Relaxed structures from a DFT study of one Y atom on free-standing monolayer 1H-MoSe2 with one Se vacancy in the upper face

They can include metastable forms and reference structures, such as a clean host or a free molecule. Learned potentials proposed many of the starting structures, and made any amorphous part.

A slab (Mo27Se53Y, net moment 1 μB), relaxed in r2SCAN+rVV10:
81
Lattice="14.8664 8.5831 0 -14.8664 8.5831 0 0 0 17" pbc="T T F"
Se 14.862 8.581 6.536
Se -1.661 2.934 6.624
Se 1.652 2.889 6.649
Se -11.534 8.569 6.645
Se 11.523 8.562 6.649
Se 1.708 14.262 6.625
Se -4.958 2.862 6.73
Se 4.951 2.859 6.744
Se -9.877 5.704 6.715
Se -6.596 5.724 6.748
Se -3.311 5.736 6.741
Se 3.306 5.718 6.749
Se 9.894 5.712 6.732
Se 0.002 5.758 6.718
Se -8.259 8.588 6.747
Se -1.657 8.599 6.75
Se 8.259 8.583 6.749
Se -0.001 11.443 6.733
Se 3.311 11.431 6.741
Se 6.617 11.431 6.747
Se -1.684 14.286 6.654
Se 6.6 5.718 6.758
Se -4.958 8.591 6.763
Se 1.657 8.591 6.751
Se 4.959 8.576 6.763
Se -6.614 11.441 6.759
Se -3.301 11.447 6.751
Mo -1.625 0.986 8.194
Mo -13.266 9.499 8.221
Mo 0.049 15.275 8.199
Mo -0.016 3.811 8.323
Mo 11.578 6.687 8.337
Mo 3.295 15.247 8.321
Mo -6.6 3.812 8.402
Mo -3.29 3.802 8.371
Mo 3.278 3.789 8.383
Mo 6.598 3.809 8.414
Mo -8.258 6.675 8.396
Mo -4.952 6.677 8.413
Mo -1.651 6.682 8.394
Mo 1.651 6.676 8.398
Mo 4.951 6.666 8.419
Mo 8.263 6.675 8.405
Mo -9.944 9.527 8.381
Mo -6.617 9.538 8.418
Mo -3.302 9.548 8.417
Mo 0.002 9.545 8.405
Mo 3.305 9.539 8.414
Mo 6.616 9.533 8.415
Mo 9.94 9.541 8.378
Mo -4.954 12.403 8.406
Mo -1.634 12.424 8.381
Mo 1.648 12.418 8.372
Mo 4.962 12.395 8.393
Se -1.589 2.778 9.988
Se 1.564 2.751 9.987
Se 4.924 2.842 10.049
Se -4.933 2.856 10.042
Se -3.289 5.7 10.049
Se -0.003 5.691 10.026
Se 9.947 5.744 10.036
Se -11.696 8.558 9.986
Se 11.688 8.594 9.993
Se 0.008 11.469 10.044
Se 3.293 11.469 10.049
Se 4.93 14.318 10.024
Se -1.577 14.416 9.995
Se 1.616 14.404 9.989
Se -6.61 5.721 10.062
Se 3.283 5.69 10.057
Se 6.611 5.719 10.071
Se -8.296 8.581 10.055
Se -4.957 8.586 10.073
Se -1.647 8.584 10.064
Se 1.649 8.581 10.065
Se 4.957 8.581 10.073
Se 8.294 8.588 10.055
Se -6.608 11.449 10.071
Se 6.61 11.448 10.062
Se -3.282 11.474 10.057
Y 14.7 8.51 10.464

A slab (Mo27Se53Y, net moment 1 μB), relaxed in r2SCAN+rVV10:
81
Lattice="14.8664 8.5831 0 -14.8664 8.5831 0 0 0 17" pbc="T T F"
Se -14.844 8.57 6.537
Se -1.635 2.878 6.649
Se 1.678 2.921 6.625
Se 11.552 8.558 6.646
Se -1.69 14.252 6.625
Se -4.933 2.848 6.745
Se -9.876 5.701 6.732
Se -3.289 5.707 6.749
Se 0.015 5.747 6.718
Se 3.328 5.724 6.741
Se 6.613 5.712 6.749
Se -11.507 8.551 6.65
Se -8.242 8.572 6.75
Se -1.64 8.581 6.75
Se 1.674 8.587 6.749
Se 8.277 8.577 6.748
Se -9.891 11.434 6.731
Se -6.6 11.421 6.748
Se -3.294 11.42 6.741
Se 0.019 11.432 6.732
Se -4.971 14.277 6.715
Se 1.705 14.273 6.652
Se -6.582 5.707 6.759
Se -4.941 8.565 6.763
Se 4.976 8.579 6.763
Se 3.32 11.435 6.75
Se 6.632 11.429 6.759
Mo 1.641 0.974 8.195
Mo 13.285 9.49 8.222
Mo -0.028 15.262 8.197
Mo 0.032 3.8 8.323
Mo -11.56 6.674 8.338
Mo -3.277 15.237 8.322
Mo -6.58 3.798 8.414
Mo -3.261 3.778 8.383
Mo 3.307 3.79 8.372
Mo -8.246 6.664 8.405
Mo -4.933 6.656 8.419
Mo -1.634 6.665 8.398
Mo 1.668 6.671 8.394
Mo 4.969 6.665 8.413
Mo 8.276 6.664 8.396
Mo -9.922 9.529 8.379
Mo -6.598 9.522 8.416
Mo -3.288 9.529 8.414
Mo 0.016 9.534 8.404
Mo 3.319 9.535 8.416
Mo 6.634 9.526 8.419
Mo 9.962 9.516 8.382
Mo -8.249 12.384 8.403
Mo -4.944 12.385 8.393
Mo -1.63 12.407 8.372
Mo 1.652 12.411 8.38
Mo 4.971 12.391 8.406
Se -1.547 2.741 9.987
Se -4.906 2.831 10.05
Se 1.605 2.767 9.989
Se -9.929 5.732 10.036
Se 0.019 5.68 10.026
Se 3.306 5.689 10.049
Se 11.714 8.548 9.987
Se -11.671 8.582 9.995
Se -9.917 11.428 10.043
Se -3.275 11.459 10.049
Se 0.009 11.457 10.043
Se -4.912 14.308 10.024
Se -1.596 14.393 9.988
Se 1.597 14.402 9.996
Se -6.593 5.708 10.072
Se -3.266 5.679 10.057
Se 6.627 5.71 10.063
Se -8.277 8.577 10.056
Se -4.939 8.57 10.073
Se -1.632 8.571 10.064
Se 1.664 8.572 10.064
Se 4.974 8.575 10.073
Se 8.313 8.57 10.056
Se -6.592 11.438 10.063
Se 6.626 11.438 10.071
Se 3.3 11.462 10.057
Y -14.687 8.49 10.463

A slab (Mo27Se53Y, net moment 1 μB), relaxed in r2SCAN+rVV10:
81
Lattice="14.8664 8.5831 0 -14.8664 8.5831 0 0 0 17" pbc="T T F"
Y -0.054 15.329 5.855
Se 0.009 0.12 7.672
Se -1.676 2.906 7.734
Se 1.679 2.911 7.734
Se -11.501 8.605 7.692
Se 11.506 8.598 7.689
Se -1.722 14.226 7.667
Se 1.714 14.238 7.66
Se -4.966 2.874 7.798
Se 4.967 2.875 7.802
Se -9.864 5.713 7.771
Se -6.587 5.722 7.815
Se -3.304 5.732 7.817
Se 0 5.732 7.808
Se 3.305 5.732 7.819
Se 6.586 5.721 7.817
Se 9.863 5.711 7.775
Se -8.229 8.587 7.8
Se -4.95 8.576 7.831
Se -1.656 8.571 7.827
Se 1.654 8.571 7.824
Se 4.949 8.576 7.828
Se 8.23 8.585 7.799
Se -6.61 11.438 7.816
Se -3.317 11.41 7.805
Se -0.006 11.403 7.78
Se 3.313 11.413 7.801
Se 6.609 11.439 7.81
Mo -0.002 15.287 9.232
Mo -13.188 9.528 9.301
Mo 13.19 9.517 9.297
Mo -3.298 3.806 9.447
Mo 0.001 3.79 9.421
Mo 3.298 3.808 9.45
Mo -11.559 6.707 9.36
Mo 11.556 6.709 9.365
Mo -9.912 9.531 9.429
Mo 9.915 9.53 9.426
Mo -1.638 12.386 9.429
Mo 1.63 12.397 9.417
Mo 4.948 12.405 9.449
Mo 6.607 3.814 9.472
Mo -8.25 6.678 9.454
Mo -4.949 6.67 9.487
Mo -1.65 6.666 9.48
Mo 1.649 6.667 9.479
Mo 4.948 6.672 9.487
Mo 8.249 6.678 9.456
Mo -6.603 9.537 9.479
Mo -3.301 9.534 9.486
Mo 0 9.534 9.471
Mo 3.299 9.535 9.482
Mo 6.602 9.538 9.476
Mo -4.95 12.403 9.455
Mo 8.258 12.397 9.467
Se -11.648 8.575 11.043
Se 11.648 8.577 11.044
Se -1.588 14.421 10.986
Se 1.584 14.423 10.984
Se -1.611 2.748 11.05
Se 1.611 2.754 11.056
Se -6.615 5.718 11.131
Se -3.292 5.69 11.135
Se 0 5.673 11.115
Se 3.291 5.693 11.136
Se 6.614 5.72 11.133
Se -9.953 5.754 11.073
Se 9.949 5.753 11.078
Se -8.282 8.583 11.116
Se -4.954 8.582 11.145
Se -1.645 8.578 11.14
Se 1.646 8.579 11.139
Se 4.953 8.586 11.143
Se 8.282 8.586 11.113
Se -9.926 11.423 11.108
Se 9.925 11.423 11.104
Se -6.598 11.455 11.128
Se -3.284 11.475 11.117
Se 0.003 11.474 11.105
Se 3.276 11.481 11.107
Se 6.595 11.456 11.123

A slab (Mo27Se53Y, net moment 1 μB), relaxed in r2SCAN+rVV10:
81
Lattice="14.8664 8.5831 0 -14.8664 8.5831 0 0 0 17" pbc="T T F"
Y 0 1.854 5.899
Se -1.749 2.954 7.613
Se 1.747 2.955 7.613
Se -11.505 8.554 7.633
Se 11.503 8.554 7.634
Se -0.002 17.012 7.591
Se -3.341 5.774 7.744
Se -0.001 5.8 7.704
Se 3.34 5.774 7.744
Se -9.863 11.454 7.734
Se 9.861 11.454 7.734
Se -1.685 14.224 7.668
Se 1.683 14.224 7.668
Se -4.978 14.28 7.741
Se 4.976 14.28 7.741
Se -6.615 5.729 7.772
Se 6.614 5.729 7.772
Se -8.246 8.581 7.758
Se -4.969 8.595 7.785
Se -1.665 8.606 7.77
Se 1.663 8.606 7.77
Se 4.967 8.595 7.785
Se 8.244 8.581 7.758
Se -6.604 11.438 7.775
Se -3.318 11.424 7.769
Se -0.001 11.424 7.761
Se 3.316 11.424 7.769
Se 6.602 11.438 7.775
Mo -1.638 0.945 9.17
Mo 1.635 0.945 9.169
Mo -0.001 15.215 9.244
Mo -0.001 3.832 9.279
Mo -3.286 15.254 9.339
Mo 3.284 15.254 9.338
Mo -3.335 3.832 9.365
Mo 3.333 3.832 9.365
Mo 6.613 3.816 9.423
Mo -8.272 6.677 9.418
Mo -4.968 6.684 9.433
Mo -1.659 6.679 9.397
Mo 1.657 6.679 9.397
Mo 4.966 6.684 9.433
Mo 8.271 6.677 9.418
Mo -9.936 9.537 9.37
Mo -6.622 9.539 9.439
Mo -3.313 9.538 9.442
Mo -0.001 9.535 9.429
Mo 3.311 9.538 9.442
Mo 6.62 9.54 9.439
Mo 9.934 9.537 9.371
Mo -4.955 12.396 9.426
Mo -1.656 12.394 9.401
Mo 1.654 12.394 9.401
Mo 4.953 12.396 9.426
Mo 8.252 12.4 9.423
Se -1.596 2.771 10.913
Se 1.594 2.771 10.912
Se -4.929 2.849 11.048
Se 4.927 2.849 11.047
Se -0.001 5.669 11.012
Se 9.957 5.747 11.05
Se -11.714 8.598 10.952
Se 11.711 8.598 10.953
Se 4.908 14.33 11.05
Se -1.6 14.384 11.001
Se 1.598 14.384 11.001
Se -6.624 5.724 11.086
Se -3.297 5.698 11.062
Se 3.295 5.698 11.062
Se 6.622 5.724 11.086
Se -8.315 8.59 11.069
Se -4.97 8.585 11.101
Se -1.651 8.568 11.083
Se 1.649 8.568 11.083
Se 4.968 8.585 11.101
Se 8.313 8.59 11.069
Se -6.61 11.452 11.093
Se -3.294 11.462 11.088
Se -0.001 11.46 11.071
Se 3.292 11.462 11.088
Se 6.608 11.452 11.093

A slab (Mo27Se53Y, net moment 1 μB), relaxed in r2SCAN+rVV10:
81
Lattice="14.8664 8.5831 0 -14.8664 8.5831 0 0 0 17" pbc="T T F"
Y -13.259 7.655 5.9
Se -0.135 0.077 7.588
Se 1.655 2.927 7.632
Se -11.434 8.62 7.612
Se 1.683 14.174 7.611
Se -1.708 14.268 7.632
Se -1.707 2.929 7.667
Se 4.988 2.899 7.733
Se -9.844 5.683 7.703
Se 9.878 5.716 7.74
Se -0.012 5.753 7.74
Se -8.196 8.589 7.743
Se 11.476 8.595 7.667
Se -0.017 11.396 7.733
Se 3.329 11.386 7.743
Se -4.973 2.871 7.76
Se -6.582 5.721 7.769
Se -3.315 5.743 7.768
Se 3.308 5.735 7.757
Se 6.603 5.729 7.774
Se -4.94 8.588 7.784
Se -1.66 8.582 7.774
Se 1.653 8.573 7.771
Se 4.959 8.566 7.784
Se 8.235 8.581 7.768
Se -6.598 11.447 7.771
Se -3.313 11.433 7.757
Se 6.62 11.422 7.769
Mo 1.635 0.944 9.167
Mo -1.69 0.975 9.243
Mo -0.001 15.276 9.167
Mo -0.015 3.801 9.337
Mo -11.549 6.667 9.277
Mo 11.567 6.694 9.337
Mo -6.61 3.815 9.428
Mo -3.307 3.819 9.401
Mo 3.291 3.794 9.369
Mo 6.612 3.819 9.422
Mo -8.254 6.679 9.396
Mo -4.951 6.682 9.441
Mo -1.655 6.675 9.425
Mo 1.646 6.664 9.417
Mo 4.95 6.662 9.438
Mo 8.258 6.678 9.425
Mo -6.595 9.542 9.433
Mo -3.295 9.547 9.438
Mo -0.003 9.53 9.422
Mo 3.305 9.522 9.433
Mo 6.604 9.529 9.441
Mo 9.905 9.536 9.401
Mo -9.881 9.554 9.364
Mo -4.949 12.408 9.417
Mo -1.641 12.418 9.369
Mo 1.651 12.362 9.364
Mo 4.954 12.39 9.396
Se -11.67 8.579 10.91
Se 1.602 14.399 10.91
Se 1.589 2.723 10.951
Se -1.611 2.776 11
Se -9.958 5.749 11.011
Se -0.003 5.669 11.049
Se 9.955 5.75 11.049
Se 11.657 8.589 11
Se -9.936 11.426 11.047
Se 0.002 11.473 11.047
Se -1.565 14.428 10.951
Se -4.942 2.853 11.07
Se -6.622 5.728 11.082
Se -3.294 5.703 11.087
Se 3.281 5.671 11.068
Se 6.612 5.716 11.092
Se -8.285 8.588 11.062
Se -4.948 8.593 11.1
Se -1.645 8.58 11.092
Se 1.645 8.568 11.085
Se 4.949 8.57 11.1
Se 8.28 8.583 11.087
Se -6.598 11.456 11.085
Se -3.271 11.488 11.068
Se 3.286 11.463 11.062
Se 6.594 11.453 11.082

A slab (Mo27Se53Y, net moment 1 μB), relaxed in r2SCAN+rVV10:
81
Lattice="14.8664 8.5831 0 -14.8664 8.5831 0 0 0 17" pbc="T T F"
Se -2.687 13.709 6.25
Y -0.572 14.944 6.793
Se 11.49 8.68 6.949
Se 0.143 0.321 7.006
Se -1.68 2.992 7.124
Se 1.725 3.074 7.148
Se 9.543 5.645 7.117
Se 0.061 11.389 7.084
Se -4.984 2.905 7.246
Se 8.184 8.573 7.241
Se -3.528 11.18 7.153
Se -9.744 5.687 7.326
Se 6.493 5.68 7.322
Se -3.337 5.751 7.297
Se -0.01 5.793 7.258
Se 3.31 5.773 7.32
Se -5.05 8.514 7.349
Se -1.706 8.552 7.257
Se 1.672 8.578 7.268
Se 4.963 8.566 7.317
Se -6.744 11.355 7.315
Se 3.398 11.409 7.275
Se 6.631 11.433 7.33
Se 1.937 14.302 7.331
Se -6.588 5.717 7.369
Se -11.507 8.572 7.358
Se -8.295 8.564 7.406
Se -9.937 11.419 7.365
Mo 11.408 6.666 8.435
Mo -1.758 12.309 8.521
Mo -1.631 1.006 8.602
Mo 1.617 1.22 8.796
Mo 9.93 9.514 8.8
Mo -5.032 12.362 8.84
Mo -3.284 3.805 8.893
Mo 0.005 3.84 8.852
Mo -1.666 6.681 8.938
Mo 1.634 6.701 8.95
Mo 8.173 6.666 8.916
Mo -3.362 9.473 8.947
Mo 3.317 9.531 8.949
Mo -0.031 9.554 8.853
Mo 1.682 12.312 8.871
Mo 6.559 3.803 9.013
Mo 3.286 3.871 8.976
Mo -11.334 6.565 9.026
Mo -4.947 6.647 9.023
Mo 4.93 6.688 9.004
Mo -9.956 9.536 9.04
Mo -6.645 9.51 9.039
Mo 6.618 9.522 8.966
Mo 5.002 12.385 9.001
Mo 8.286 12.373 8.986
Mo -8.211 6.647 9.061
Mo 0.928 15.952 9.108
Se -1.29 14.592 9.499
Se 11.71 8.46 10.25
Se -1.593 2.709 10.444
Se -3.256 11.533 10.419
Se -0.142 11.546 10.391
Se -4.837 14.349 10.376
Se 9.985 11.348 10.55
Se 1.577 2.913 10.599
Se -3.256 5.66 10.62
Se -0.025 5.706 10.573
Se -11.839 8.566 10.571
Se -1.639 8.607 10.573
Se 1.594 8.634 10.572
Se 4.955 8.6 10.642
Se 8.342 8.573 10.553
Se 3.275 11.419 10.599
Se -6.586 11.474 10.629
Se 4.897 2.873 10.679
Se -6.548 5.664 10.696
Se 6.604 5.733 10.654
Se 3.259 5.763 10.651
Se -8.303 8.582 10.715
Se -4.952 8.572 10.681
Se 6.647 11.399 10.65
Se 1.789 14.199 10.674
Se 5.067 14.239 10.75
